Relaxed point defects in CuCd2GaSe4 (I-4)

Each is one defect in a periodic cell, named by the atoms that it adds and removes. Nearby atoms may have rearranged, and its site needn't be the most stable one. Unless it was free, the lattice is the bulk crystal's, which may come from another functional.

One Se vacancy (Cd12Cu6Ga6Se23, charge +2), relaxed in r2SCAN+rVV10:
47
Lattice="2.9309 -8.7927 -5.7525 2.9309 8.7927 -5.7525 8.7927 -2.9309 5.7525" pbc="T T T"
Cd 5.904 -2.917 -8.563
Se 4.2 -1.487 -7.158
Se 10.043 -1.416 -7.186
Se 7.514 1.497 -7.218
Se 4.218 4.41 -7.166
Se 7.579 -4.428 -7.105
Cd 5.797 -5.887 -5.763
Cu 8.827 -2.867 -5.752
Cd 5.895 0.014 -5.835
Cu 3.002 2.926 -5.768
Cu 2.948 -2.931 -5.73
Se 7.275 -1.686 -4.368
Se 7.352 4.212 -4.387
Se 7.311 -7.488 -4.322
Se 4.405 -4.191 -4.331
Se 10.233 -4.169 -4.306
Se 13.164 -1.67 -4.344
Se 4.375 1.586 -4.335
Se 10.216 1.691 -4.33
Se 4.381 7.519 -4.34
Cd 9.121 -0.35 -3.192
Ga 5.533 3.288 -3.235
Ga 5.83 -8.772 -2.896
Cd 8.793 -5.868 -2.851
Cd 2.905 -5.848 -2.921
Ga 5.863 -2.961 -2.865
Ga 11.729 2.902 -2.866
Ga 11.763 -2.937 -2.848
Cd 2.82 0.002 -2.837
Se 4.641 -1.384 -1.501
Se 10.424 4.414 -1.502
Se 10.47 -7.289 -1.406
Se 7.123 -4.399 -1.417
Se 10.508 -1.506 -1.354
Se 1.198 1.456 -1.39
Cu 5.854 -5.878 -0.056
Cd 2.965 -2.835 -0.08
Cd 8.802 -8.757 -0.02
Cd 8.807 -2.997 0.006
Cu 11.661 5.813 0.001
Cu 5.577 -0.353 0.348
Cd 9.144 3.183 0.36
Se 10.262 -4.637 1.436
Se 7.408 -1.271 1.408
Se 10.337 1.205 1.472
Cd 5.825 -2.849 2.857
Ga 8.774 0.029 2.92

One Se vacancy (Cd12Cu6Ga6Se23, charge -2), relaxed in r2SCAN+rVV10:
47
Lattice="2.9309 -8.7927 -5.7525 2.9309 8.7927 -5.7525 8.7927 -2.9309 5.7525" pbc="T T T"
Ga 8.803 0.009 -8.601
Cd 6.048 -3.062 -8.503
Se 7.766 -4.538 -7.151
Se 4.243 -1.512 -7.227
Se 10.056 -1.473 -7.157
Se 7.542 1.482 -7.159
Se 4.158 4.462 -7.209
Cd 5.929 -5.795 -5.816
Cu 2.961 -2.929 -5.768
Cd 5.854 -0.052 -5.721
Cu 8.765 -2.924 -5.634
Cd 11.619 0.038 -5.642
Se 4.255 1.691 -4.597
Se 10.408 -4.298 -4.473
Se 7.293 4.253 -4.405
Se 7.349 -7.494 -4.299
Se 4.45 -4.165 -4.316
Se 13.215 -1.637 -4.335
Se 4.397 7.524 -4.29
Se 7.459 -1.476 -4.182
Se 10.13 1.668 -4.227
Cd 2.946 0.097 -3.009
Ga 6.073 2.448 -2.978
Cd 8.91 -5.801 -2.919
Ga 11.719 -2.955 -2.917
Ga 5.963 -2.858 -2.916
Cd 8.779 5.804 -2.892
Cd 2.932 -5.827 -2.848
Cd 8.128 0.736 -2.287
Se 10.317 -1.367 -1.75
Se 7.18 -4.378 -1.463
Se 4.632 -1.365 -1.498
Se 10.436 -7.363 -1.375
Se 1.305 1.438 -1.379
Se 10.41 4.364 -1.369
Cu 11.515 -0.007 -0.197
Cd 8.665 2.448 -0.233
Cd 2.945 -2.867 -0.052
Cd 8.93 -2.857 -0.145
Cu 5.901 -5.798 0.006
Cu 11.714 5.831 0.01
Cu 5.711 -0.284 0.285
Se 10.255 -4.578 1.381
Se 7.436 -1.327 1.465
Se 10.347 1.255 1.537
Ga 8.725 -5.8 2.835
Ga 8.852 0.014 2.93

One Ga vacancy (Cd12Cu6Ga5Se24, charge -3), relaxed in r2SCAN+rVV10:
47
Lattice="2.9309 -8.7927 -5.7525 2.9309 8.7927 -5.7525 8.7927 -2.9309 5.7525" pbc="T T T"
Cd 5.851 2.926 -8.562
Cd 5.966 -2.988 -8.498
Se 7.63 -4.484 -7.274
Se 4.197 -1.46 -7.195
Se 10.057 -1.48 -7.187
Se 7.54 1.454 -7.142
Se 4.176 4.404 -7.135
Cd 5.95 -5.739 -5.839
Cu 8.665 -2.96 -5.819
Cu 2.931 -2.923 -5.751
Cd 11.69 0.001 -5.756
Cu 2.942 8.769 -5.753
Cd 5.731 0.095 -5.656
Cu 2.966 2.821 -5.698
Cd 5.991 5.782 -5.677
Se 7.32 -7.551 -4.368
Se 10.268 -4.18 -4.406
Se 4.378 -4.208 -4.304
Se 13.193 -1.662 -4.327
Se 7.316 -1.631 -4.343
Se 10.242 1.668 -4.326
Se 4.41 7.505 -4.332
Se 4.484 1.789 -4.226
Se 7.243 4.085 -4.246
Cd 8.801 -5.855 -2.967
Cd 3.002 0.109 -3
Cd 8.72 5.745 -2.989
Ga 5.857 -8.785 -2.879
Ga 11.698 -2.957 -2.899
Ga 5.858 -2.883 -2.887
Ga 11.711 2.923 -2.857
Cd 8.667 0.077 -2.76
Se 7.144 -4.397 -1.472
Se 10.449 -1.458 -1.467
Se 7.018 1.552 -1.498
Se 10.445 -7.321 -1.438
Se 4.582 -1.443 -1.433
Se 1.282 1.466 -1.395
Se 10.436 4.38 -1.406
Cd 8.73 2.773 -0.07
Cu 5.82 -5.753 0.039
Cd 8.791 -2.917 -0.018
Cu 5.976 0.021 -0.049
Se 10.248 -4.588 1.438
Se 7.336 -1.287 1.467
Se 10.29 1.27 1.451
Ga 8.833 -0.007 2.884

One Ga vacancy (Cd12Cu6Ga5Se24, charge -2, atomic moments summing to 0.8 μB), relaxed in r2SCAN+rVV10:
47
Lattice="2.9309 -8.7927 -5.7525 2.9309 8.7927 -5.7525 8.7927 -2.9309 5.7525" pbc="T T T"
Ga 8.778 0.003 -8.623
Cd 5.859 2.932 -8.567
Cd 5.968 -2.99 -8.518
Se 7.642 -4.464 -7.243
Se 4.2 -1.47 -7.197
Se 10.058 -1.483 -7.188
Se 7.538 1.459 -7.135
Se 4.177 4.405 -7.135
Cd 5.949 -5.759 -5.84
Cu 8.684 -2.951 -5.788
Cd 11.697 0 -5.765
Cu 2.928 -2.919 -5.747
Cd 5.713 0.109 -5.674
Cu 2.959 2.826 -5.695
Cd 6 5.77 -5.675
Cu 2.949 8.765 -5.747
Se 7.31 -7.554 -4.355
Se 10.276 -4.177 -4.384
Se 7.3 -1.625 -4.355
Se 4.382 -4.212 -4.32
Se 13.204 -1.656 -4.331
Se 10.241 1.677 -4.336
Se 4.416 7.496 -4.336
Se 4.465 1.791 -4.213
Se 7.236 4.07 -4.219
Cd 8.801 -5.861 -2.957
Cd 2.99 0.094 -2.991
Cd 8.719 5.754 -2.996
Ga 5.854 -2.896 -2.896
Ga 11.722 -2.945 -2.898
Ga 11.711 2.928 -2.859
Cd 8.684 0.076 -2.802
Se 7.14 -4.4 -1.474
Se 10.449 -1.454 -1.467
Se 7.019 1.518 -1.477
Se 10.452 -7.319 -1.44
Se 4.58 -1.453 -1.439
Se 1.279 1.462 -1.401
Se 10.439 4.391 -1.413
Cd 8.731 2.806 -0.081
Cu 5.814 -5.735 0.048
Cd 8.791 -2.924 -0.026
Cu 5.955 0.012 -0.033
Se 10.245 -4.59 1.432
Se 10.289 1.27 1.439
Se 7.339 -1.281 1.453
Ga 8.83 -0.005 2.885

One interstitial Se atom (Cd12Cu6Ga6Se25, charge -2), relaxed in r2SCAN+rVV10:
49
Lattice="2.9309 -8.7927 -5.7525 2.9309 8.7927 -5.7525 8.7927 -2.9309 5.7525" pbc="T T T"
Cd 5.995 -2.606 -8.472
Se 4.206 4.383 -7.291
Se 10.048 -1.49 -7.184
Se 7.57 1.475 -7.225
Se 7.544 -4.258 -7.14
Se 4.172 -1.338 -7.097
Cd 5.886 -5.885 -5.9
Cu 8.919 -2.965 -5.667
Cd 6.012 -0.019 -5.71
Se 7.052 4.319 -4.775
Se 4.331 1.586 -4.496
Se 7.386 -7.533 -4.391
Se 4.466 -4.166 -4.395
Se 10.216 1.692 -4.387
Se 4.445 7.666 -4.369
Se 10.454 -4.239 -4.345
Se 13.172 -1.602 -4.336
Se 7.471 -1.622 -4.241
Se 2.034 4.119 -3.856
Ga 5.589 3.175 -3.231
Cd 8.873 -5.849 -2.953
Ga 5.954 -8.767 -2.895
Cd 3 -5.833 -2.932
Ga 5.901 -2.89 -2.902
Cd 2.866 0.026 -2.942
Ga 11.699 -2.822 -2.83
Cd 8.633 0.279 -2.671
Cd 8.312 4.937 -2.468
Se 7.246 2.351 -1.821
Se 10.504 -7.369 -1.516
Se 7.18 -4.371 -1.491
Se 4.721 -1.28 -1.516
Se 1.208 1.46 -1.486
Se 10.356 -1.417 -1.43
Se 10.6 4.207 -1.225
Cd 2.829 -2.647 -0.31
Cd 8.78 -8.757 -0.086
Cu 5.864 -5.788 -0.064
Cu 11.676 0.078 -0.066
Cu 11.7 -11.643 -0.017
Cu 11.713 -5.883 -0.048
Cd 8.568 -2.753 0.155
Se 8 0.385 0.343
Cd 9.265 2.702 0.45
Cu 5.834 -0.542 0.5
Se 10.22 -4.583 1.338
Se 6.902 -2.038 2.06
Ga 8.645 -0.141 2.613
Ga 8.781 -5.867 2.813

One interstitial Se atom (Cd12Cu6Ga6Se25, charge -1, atomic moments summing to 0.7 μB), loosely relaxed in r2SCAN+rVV10:
49
Lattice="2.9309 -8.7927 -5.7525 2.9309 8.7927 -5.7525 8.7927 -2.9309 5.7525" pbc="T T T"
Cd 6.027 -2.693 -8.438
Se 4.21 4.4 -7.286
Se 10.036 -1.502 -7.168
Se 7.551 1.48 -7.194
Se 7.563 -4.359 -7.111
Se 4.195 -1.373 -7.109
Cd 5.868 -5.921 -5.827
Cu 8.849 -2.928 -5.671
Cd 5.947 0.021 -5.706
Se 7.058 4.274 -4.71
Se 4.458 -4.178 -4.375
Se 4.31 1.603 -4.411
Se 10.281 1.664 -4.441
Se 7.353 -7.562 -4.337
Se 10.351 -4.184 -4.298
Se 7.398 -1.624 -4.264
Se 13.189 -1.633 -4.342
Se 4.407 7.648 -4.347
Ga 5.643 3.094 -3.127
Ga 5.899 -8.781 -2.861
Cd 8.828 -5.861 -2.904
Cd 2.983 -5.843 -2.929
Ga 5.884 -2.907 -2.881
Cd 2.835 0.008 -2.894
Ga 11.73 -2.844 -2.824
Cd 8.758 0.152 -2.791
Cd 8.333 5.099 -2.534
Se 7.508 2.309 -1.919
Se 10.524 -7.332 -1.518
Se 7.157 -4.369 -1.455
Se 4.681 -1.319 -1.491
Se 1.214 1.532 -1.513
Se 10.406 -1.432 -1.405
Se 10.585 4.296 -1.304
Cd 2.818 -2.685 -0.237
Cu 11.743 -11.632 -0.053
Cd 8.844 -8.794 -0.121
Cu 11.731 0.059 -0.074
Cu 11.736 -5.882 -0.032
Cu 5.871 -5.803 -0.033
Cd 8.645 -2.802 0.115
Se 7.842 0.365 0.301
Cd 9.091 2.865 0.37
Cu 5.746 -0.609 0.536
Se 10.247 -4.596 1.35
Se 10.717 1.316 1.696
Se 7.036 -1.946 2.026
Ga 8.729 0.017 2.587
Ga 8.777 -5.866 2.801

One interstitial Ga atom (Cd12Cu6Ga7Se24, charge +3), relaxed in r2SCAN+rVV10:
49
Lattice="2.9309 -8.7927 -5.7525 2.9309 8.7927 -5.7525 8.7927 -2.9309 5.7525" pbc="T T T"
Cu 5.854 -0.004 -11.486
Ga 8.772 -0.032 -8.598
Cd 6.229 -2.94 -8.537
Se 10.103 -1.501 -7.193
Se 4.331 -1.347 -7.191
Se 7.491 1.471 -7.224
Se 4.193 4.478 -7.181
Se 7.583 -4.529 -7.032
Cu 8.743 -2.875 -5.841
Cu 3.083 2.919 -5.839
Cu 8.702 2.935 -5.8
Cd 5.781 -5.931 -5.705
Cd 11.52 -0.061 -5.553
Cd 6.045 0.149 -5.511
Se 7.278 -7.631 -4.374
Se 4.368 -4.154 -4.416
Se 13.241 -1.599 -4.351
Se 4.412 7.546 -4.359
Se 7.412 -1.706 -4.295
Se 4.335 1.696 -4.281
Se 10.18 1.751 -4.33
Se 7.289 4.185 -4.34
Se 10.402 -4.31 -4.151
Cd 8.47 -5.902 -2.886
Cd 2.934 -5.754 -2.871
Ga 5.822 -2.913 -2.927
Cd 2.894 -0.082 -2.939
Cd 8.8 0.043 -2.864
Ga 5.871 2.927 -2.874
Ga 11.752 -5.855 -2.789
Ga 11.788 -2.683 -2.814
Se 10.346 -7.441 -1.492
Se 4.59 -1.453 -1.483
Se 10.528 4.464 -1.492
Se 7.025 -4.366 -1.42
Se 10.424 -1.389 -1.351
Se 1.273 1.382 -1.433
Se 7.079 1.417 -1.423
Cd 8.827 2.944 -0.329
Cu 11.736 -5.871 -0.229
Cd 8.784 -2.997 -0.044
Cd 2.972 -2.899 -0.019
Cu 5.826 -0.048 -0.032
Se 10.283 -4.653 1.304
Se 7.308 -1.311 1.329
Se 10.177 1.413 1.595
Ga 8.817 -5.843 2.812
Cd 5.863 -2.961 2.805
Ga 8.748 -0.231 2.864

Se in place of one Ga atom (Cd12Cu6Ga5Se25, charge +1), relaxed in r2SCAN+rVV10:
48
Lattice="2.9309 -8.7927 -5.7525 2.9309 8.7927 -5.7525 8.7927 -2.9309 5.7525" pbc="T T T"
Cd 5.847 -2.908 -8.633
Ga 8.792 -0.01 -8.624
Se 4.168 -1.475 -7.176
Se 10.058 -1.472 -7.178
Se 7.537 1.474 -7.197
Se 4.182 4.395 -7.193
Se 7.465 -4.294 -7.018
Cd 5.887 -0.029 -5.825
Cd 5.805 -5.901 -5.692
Cu 8.795 -2.871 -5.686
Se 4.328 1.631 -4.466
Se 7.423 4.275 -4.499
Se 7.326 -7.541 -4.314
Se 4.374 -4.177 -4.328
Se 10.263 -4.196 -4.328
Se 13.198 -1.673 -4.345
Se 7.301 -1.641 -4.306
Se 10.255 1.661 -4.332
Se 4.384 7.536 -4.324
Cd 2.919 -5.862 -2.89
Cd 8.815 -5.877 -2.885
Ga 5.85 -2.94 -2.874
Ga 11.739 -2.93 -2.893
Cd 2.918 -0.004 -2.892
Cd 8.807 0.001 -2.882
Se 5.883 2.961 -2.848
Se 7.149 -4.393 -1.456
Se 10.463 -7.333 -1.42
Se 4.602 -1.451 -1.445
Se 10.454 -1.486 -1.446
Se 1.268 1.455 -1.432
Se 10.458 4.396 -1.427
Se 7.172 1.34 -1.255
Cu 5.918 -5.868 -0.052
Cd 2.878 -2.874 -0.06
Cu 11.677 -0.003 -0.052
Cd 8.795 -8.798 -0.004
Cu 11.703 -5.862 -0.002
Cd 8.805 -2.95 -0.009
Cd 8.841 2.945 0.043
Cu 5.839 -0.079 0.078
Se 10.254 -4.608 1.42
Se 7.362 -1.289 1.436
Se 10.284 1.253 1.444
Ga 8.784 -5.857 2.871
Cd 5.872 -2.923 2.887
Ga 8.799 0.005 2.887
Cu 8.794 -2.935 5.739

Cu in place of one Se atom (Cd12Cu7Ga6Se23, charge -1), relaxed in r2SCAN+rVV10:
48
Lattice="2.9309 -8.7927 -5.7525 2.9309 8.7927 -5.7525 8.7927 -2.9309 5.7525" pbc="T T T"
Cd 5.889 -2.868 -8.636
Se 4.215 -1.445 -7.185
Se 10.063 -1.449 -7.187
Se 7.547 1.487 -7.184
Se 4.179 4.446 -7.2
Se 7.525 -4.225 -7.136
Cd 5.878 -5.754 -5.833
Cu 2.973 -2.929 -5.761
Cd 5.897 -0.011 -5.709
Cd 11.699 0.014 -5.737
Cd 5.918 5.82 -5.73
Cu 8.798 -2.851 -5.622
Se 10.405 -4.321 -4.553
Se 4.312 1.724 -4.536
Se 13.227 -1.643 -4.356
Se 4.445 7.557 -4.371
Se 7.344 -7.435 -4.333
Se 4.443 -4.138 -4.293
Se 10.257 1.706 -4.33
Se 7.236 4.098 -4.26
Se 7.474 -1.457 -4.159
Ga 11.75 -3.017 -3.005
Cd 2.974 0.117 -2.978
Ga 5.879 -8.762 -2.882
Cd 2.936 -5.826 -2.862
Cd 8.915 -5.765 -2.935
Ga 5.968 -2.85 -2.894
Cd 8.739 5.761 -2.882
Ga 5.692 2.7 -2.7
Cd 8.798 0.407 -2.447
Se 10.453 -1.535 -1.609
Se 7.149 -4.4 -1.45
Se 4.615 -1.404 -1.458
Se 10.466 -7.318 -1.413
Se 1.292 1.457 -1.404
Se 10.422 4.345 -1.39
Cu 6.654 1.189 -1.274
Cd 8.757 2.417 -0.391
Cu 11.582 0.01 -0.159
Cd 8.863 -2.927 -0.083
Cu 5.842 -5.802 0.018
Cu 11.708 5.84 -0.028
Cu 5.634 -0.338 0.363
Se 10.303 -4.565 1.406
Se 7.409 -1.345 1.485
Se 10.315 1.266 1.473
Ga 8.8 -5.79 2.842
Ga 8.85 0.03 2.906

Cu in place of one Se atom (Cd12Cu7Ga6Se23, charge -3), loosely relaxed in r2SCAN+rVV10:
48
Lattice="2.9309 -8.7927 -5.7525 2.9309 8.7927 -5.7525 8.7927 -2.9309 5.7525" pbc="T T T"
Cd 5.856 -2.715 -8.684
Cd 5.847 2.957 -8.53
Se 7.489 -4.148 -7.256
Se 4.098 -1.447 -7.155
Se 9.976 -1.347 -7.185
Se 4.143 4.465 -7.172
Se 7.335 1.502 -7
Cd 6.047 -5.805 -5.835
Cu 2.931 -3.016 -5.732
Cu 8.807 -2.862 -5.702
Cd 11.606 -0.022 -5.69
Cu 8.741 2.956 -5.732
Cd 5.766 -0.034 -5.637
Se 10.415 -4.275 -4.521
Se 4.214 1.736 -4.477
Se 7.267 4.29 -4.369
Se 4.465 -4.256 -4.33
Se 13.212 -1.622 -4.319
Se 10.164 1.676 -4.26
Se 4.456 7.662 -4.315
Se 7.418 -1.538 -4.205
Cd 8.925 -5.897 -3.059
Ga 6.069 -8.234 -3.037
Ga 11.693 -2.945 -2.969
Ga 5.964 -2.961 -2.921
Cd 2.997 0.083 -2.867
Ga 5.823 2.85 -2.896
Ga 11.643 2.977 -2.872
Cd 8.601 5.767 -2.646
Cd 8.427 0.438 -2.436
Se 10.329 -1.453 -1.636
Se 7.196 -4.526 -1.505
Se 4.731 -1.466 -1.466
Se 10.429 -7.395 -1.4
Se 1.317 1.426 -1.289
Se 10.335 4.261 -1.305
Cu 6.495 1.53 -1.18
Cu 11.532 0.004 -0.17
Cd 8.715 2.287 -0.211
Cd 8.911 -3.035 -0.115
Cd 2.898 -2.808 0.012
Cu 6.368 -0.535 0.013
Cu 11.658 5.778 0.011
Se 5.074 1.399 0.729
Se 10.317 -4.627 1.484
Se 10.33 1.215 1.576
Se 7.52 -1.62 1.673
Ga 8.87 -0.069 2.974

Cu in place of one Se atom (Cd12Cu7Ga6Se23, charge -2, atomic moments summing to 0.6 μB), loosely relaxed in r2SCAN+rVV10:
48
Lattice="2.9309 -8.7927 -5.7525 2.9309 8.7927 -5.7525 8.7927 -2.9309 5.7525" pbc="T T T"
Cd 5.897 -2.967 -8.622
Ga 8.766 0.029 -8.559
Se 7.606 -4.437 -7.281
Se 4.173 -1.477 -7.231
Se 4.267 4.538 -7.197
Se 10.042 -1.471 -7.134
Se 7.507 1.521 -7.128
Cd 5.994 -5.796 -5.751
Cd 5.808 -0.02 -5.76
Cu 8.772 -3.021 -5.734
Cu 2.959 -2.898 -5.704
Cd 11.713 0.002 -5.732
Se 4.23 1.763 -4.67
Se 10.386 -4.316 -4.497
Se 7.44 -1.553 -4.367
Se 10.317 1.773 -4.383
Se 7.296 4.282 -4.424
Se 4.485 -4.126 -4.288
Se 13.234 -1.649 -4.337
Se 4.405 7.549 -4.316
Se 7.341 -7.504 -4.203
Ga 5.94 2.66 -3.088
Ga 11.691 -2.957 -2.976
Cd 2.946 -5.801 -2.872
Cd 8.924 -5.794 -2.883
Ga 5.991 -2.782 -2.905
Cd 3.049 0.177 -2.934
Cd 8.573 0.512 -2.746
Cd 8.746 5.641 -2.663
Se 10.358 -1.382 -1.704
Cu 6.355 0.983 -1.596
Se 7.207 -4.311 -1.456
Se 10.518 -7.348 -1.371
Se 4.889 -1.132 -1.424
Se 1.345 1.401 -1.274
Se 10.302 4.104 -1.224
Cu 11.542 0.122 -0.256
Cd 8.91 -2.814 -0.059
Cd 3.072 -2.704 -0.079
Cu 11.615 5.731 -0.052
Cu 5.9 -5.748 -0.038
Cd 8.096 1.933 -0.021
Cu 6.176 0.061 0.535
Se 10.317 -4.496 1.462
Se 10.249 1.237 1.467
Se 7.437 -1.496 1.724
Ga 8.78 -5.738 2.895
Ga 8.924 -0.058 2.998

Cu in place of one Se atom (Cd12Cu7Ga6Se23, charge -4, atomic moments summing to 0.6 μB), loosely relaxed in r2SCAN+rVV10:
48
Lattice="2.9309 -8.7927 -5.7525 2.9309 8.7927 -5.7525 8.7927 -2.9309 5.7525" pbc="T T T"
Cu 5.857 0.009 -11.478
Se 7.364 -1.118 -10.032
Cd 5.772 -2.738 -8.741
Cd 5.843 2.942 -8.5
Se 7.448 -4.084 -7.286
Se 4.123 4.451 -7.162
Se 4.109 -1.449 -7.131
Se 9.977 -1.326 -7.147
Se 7.315 1.502 -6.946
Cd 6.125 -5.834 -5.86
Cu 2.931 -3.048 -5.74
Cu 8.819 -2.894 -5.715
Cu 8.758 2.934 -5.679
Cd 5.737 -0.021 -5.573
Cd 11.578 0.037 -5.642
Se 10.421 -4.249 -4.494
Se 4.446 -4.341 -4.37
Se 7.312 4.376 -4.384
Se 13.199 -1.601 -4.314
Se 4.297 1.787 -4.333
Se 7.369 -1.643 -4.247
Se 10.097 1.633 -4.151
Cd 8.9 -5.942 -3.142
Ga 6.067 -8.209 -3.012
Ga 5.915 -3.038 -2.948
Ga 11.695 -2.939 -2.934
Cd 3.009 0.045 -2.883
Ga 11.644 2.964 -2.89
Ga 5.969 3.018 -2.771
Cd 8.624 5.84 -2.641
Cd 8.301 0.116 -2.227
Se 7.194 -4.579 -1.528
Se 4.674 -1.566 -1.481
Se 10.425 -1.466 -1.528
Se 10.4 -7.394 -1.419
Se 10.438 4.374 -1.351
Se 1.339 1.47 -1.347
Cu 6.531 1.543 -1.175
Cd 8.687 2.525 -0.392
Cu 6.55 -0.61 -0.262
Cd 8.863 -3.039 -0.135
Cd 2.834 -2.799 0.013
Cu 11.607 0.001 -0.048
Se 5.08 1.302 0.677
Se 10.305 -4.643 1.449
Se 10.219 1.277 1.475
Se 7.478 -1.585 1.633
Ga 8.848 -0.044 2.926

Cu in place of one Ga atom (Cd12Cu7Ga5Se24, charge -2), relaxed in r2SCAN+rVV10:
48
Lattice="2.9309 -8.7927 -5.7525 2.9309 8.7927 -5.7525 8.7927 -2.9309 5.7525" pbc="T T T"
Ga 8.787 0.003 -8.628
Cd 5.851 2.928 -8.58
Cd 5.93 -2.973 -8.545
Se 7.572 -4.411 -7.18
Se 4.188 -1.476 -7.195
Se 10.063 -1.474 -7.185
Se 7.533 1.453 -7.153
Se 4.177 4.41 -7.154
Cd 5.905 -5.789 -5.796
Cu 8.746 -2.921 -5.768
Cd 11.707 0 -5.755
Cu 2.931 2.886 -5.751
Cu 2.937 8.775 -5.755
Cd 5.778 0.04 -5.705
Cd 5.931 5.827 -5.714
Se 7.319 -7.545 -4.35
Se 10.273 -4.185 -4.378
Se 4.375 -4.199 -4.303
Se 13.197 -1.664 -4.329
Se 7.319 -1.637 -4.333
Se 4.409 1.715 -4.321
Se 10.243 1.66 -4.329
Se 7.318 4.156 -4.331
Se 4.399 7.513 -4.327
Cd 2.973 0.06 -2.961
Cd 8.808 -5.861 -2.941
Ga 5.86 -2.897 -2.883
Ga 11.715 -2.947 -2.891
Cu 5.873 2.931 -2.882
Ga 11.707 2.929 -2.871
Cd 8.748 5.791 -2.942
Cd 8.708 0.053 -2.801
Se 7.148 -4.396 -1.469
Se 10.451 -1.464 -1.466
Se 10.454 -7.328 -1.435
Se 4.59 -1.442 -1.434
Se 1.282 1.458 -1.403
Se 7.079 1.482 -1.413
Se 10.443 4.386 -1.412
Cu 11.718 -5.861 0.002
Cu 5.863 -5.816 -0.004
Cd 8.795 -2.921 -0.02
Cu 5.911 -0.015 0.004
Cd 8.769 2.835 -0.031
Se 10.242 -4.597 1.425
Se 7.346 -1.287 1.461
Se 10.292 1.263 1.45
Ga 8.828 -0.009 2.885

Cu in place of one Ga atom (Cd12Cu7Ga5Se24, charge -1, atomic moments summing to 0.8 μB), relaxed in r2SCAN+rVV10:
48
Lattice="2.9309 -8.7927 -5.7525 2.9309 8.7927 -5.7525 8.7927 -2.9309 5.7525" pbc="T T T"
Cd 5.934 -2.982 -8.561
Ga 8.784 -0.004 -8.623
Cd 5.857 2.933 -8.59
Se 7.59 -4.421 -7.155
Se 4.191 -1.486 -7.2
Se 10.061 -1.477 -7.181
Se 7.534 1.458 -7.156
Se 4.179 4.406 -7.157
Cd 5.899 -5.814 -5.785
Cd 11.709 0 -5.757
Cu 8.754 -2.921 -5.748
Cd 5.782 0.037 -5.735
Cu 2.931 2.887 -5.745
Cu 2.942 8.772 -5.745
Se 10.276 -4.184 -4.358
Se 7.316 -7.552 -4.337
Se 4.38 -4.201 -4.32
Se 13.204 -1.659 -4.331
Se 7.312 -1.638 -4.34
Se 4.401 1.699 -4.317
Se 10.238 1.668 -4.328
Se 7.322 4.164 -4.33
Se 4.403 7.503 -4.327
Cd 8.807 -5.868 -2.93
Ga 5.857 -2.912 -2.888
Ga 11.729 -2.935 -2.892
Cd 2.955 0.046 -2.944
Cu 5.868 2.938 -2.887
Ga 11.709 2.935 -2.871
Cd 8.755 5.806 -2.933
Cd 8.71 0.057 -2.825
Se 7.145 -4.398 -1.468
Se 10.447 -1.457 -1.462
Se 10.456 -7.327 -1.431
Se 4.597 -1.444 -1.44
Se 1.274 1.455 -1.405
Se 7.062 1.491 -1.404
Se 10.448 4.394 -1.414
Cu 11.715 -5.856 0.004
Cu 5.865 -5.814 -0.003
Cd 2.996 -2.96 0.016
Cd 8.793 -2.926 -0.023
Cu 5.908 -0.008 0.008
Cd 8.772 2.862 -0.031
Se 10.242 -4.598 1.423
Se 7.344 -1.279 1.446
Se 10.287 1.26 1.442
Ga 8.818 -0.008 2.887

Cd in place of one Se atom (Cd13Cu6Ga6Se23, charge -2), relaxed in r2SCAN+rVV10:
48
Lattice="2.9309 -8.7927 -5.7525 2.9309 8.7927 -5.7525 8.7927 -2.9309 5.7525" pbc="T T T"
Cu 5.881 0.004 -11.471
Cd 5.936 -2.976 -8.494
Ga 8.653 -0.014 -8.468
Se 7.688 -4.407 -7.21
Se 4.165 -1.469 -7.22
Se 4.161 4.493 -7.241
Se 10.004 -1.499 -7.089
Se 7.421 1.511 -7.071
Cd 6.022 -5.836 -5.824
Cu 2.969 -2.967 -5.772
Cd 11.698 -0.007 -5.751
Cd 5.818 -0.117 -5.705
Cu 8.759 -2.979 -5.583
Se 4.262 1.692 -4.625
Se 10.484 -4.296 -4.492
Se 4.481 -4.201 -4.36
Se 10.325 1.781 -4.429
Se 7.293 4.239 -4.414
Se 13.236 -1.613 -4.328
Se 4.347 7.503 -4.274
Se 7.204 -7.619 -4.174
Se 7.452 -1.499 -4.195
Cd 8.945 -5.887 -3.073
Ga 6.042 2.461 -3.104
Cd 3.01 0.114 -2.954
Cd 2.941 -5.789 -2.867
Ga 5.97 -2.896 -2.938
Ga 11.694 -2.905 -2.944
Cd 8.693 5.794 -2.823
Cd 8.478 0.816 -2.614
Se 10.314 -1.345 -1.737
Se 7.222 -4.429 -1.554
Se 4.633 -1.437 -1.48
Se 10.474 -7.365 -1.437
Se 1.34 1.438 -1.369
Se 10.493 4.429 -1.415
Cd 6.414 1.694 -0.62
Cd 9.02 2.448 -0.316
Cd 8.909 -2.899 -0.189
Cu 11.547 0.029 -0.241
Cu 5.891 -5.757 -0.063
Cd 2.911 -2.861 -0.024
Cu 5.589 -0.476 0.464
Se 10.345 -4.522 1.356
Se 7.437 -1.442 1.51
Se 10.391 1.189 1.558
Ga 8.816 -5.728 2.782
Ga 8.851 -0.038 2.917
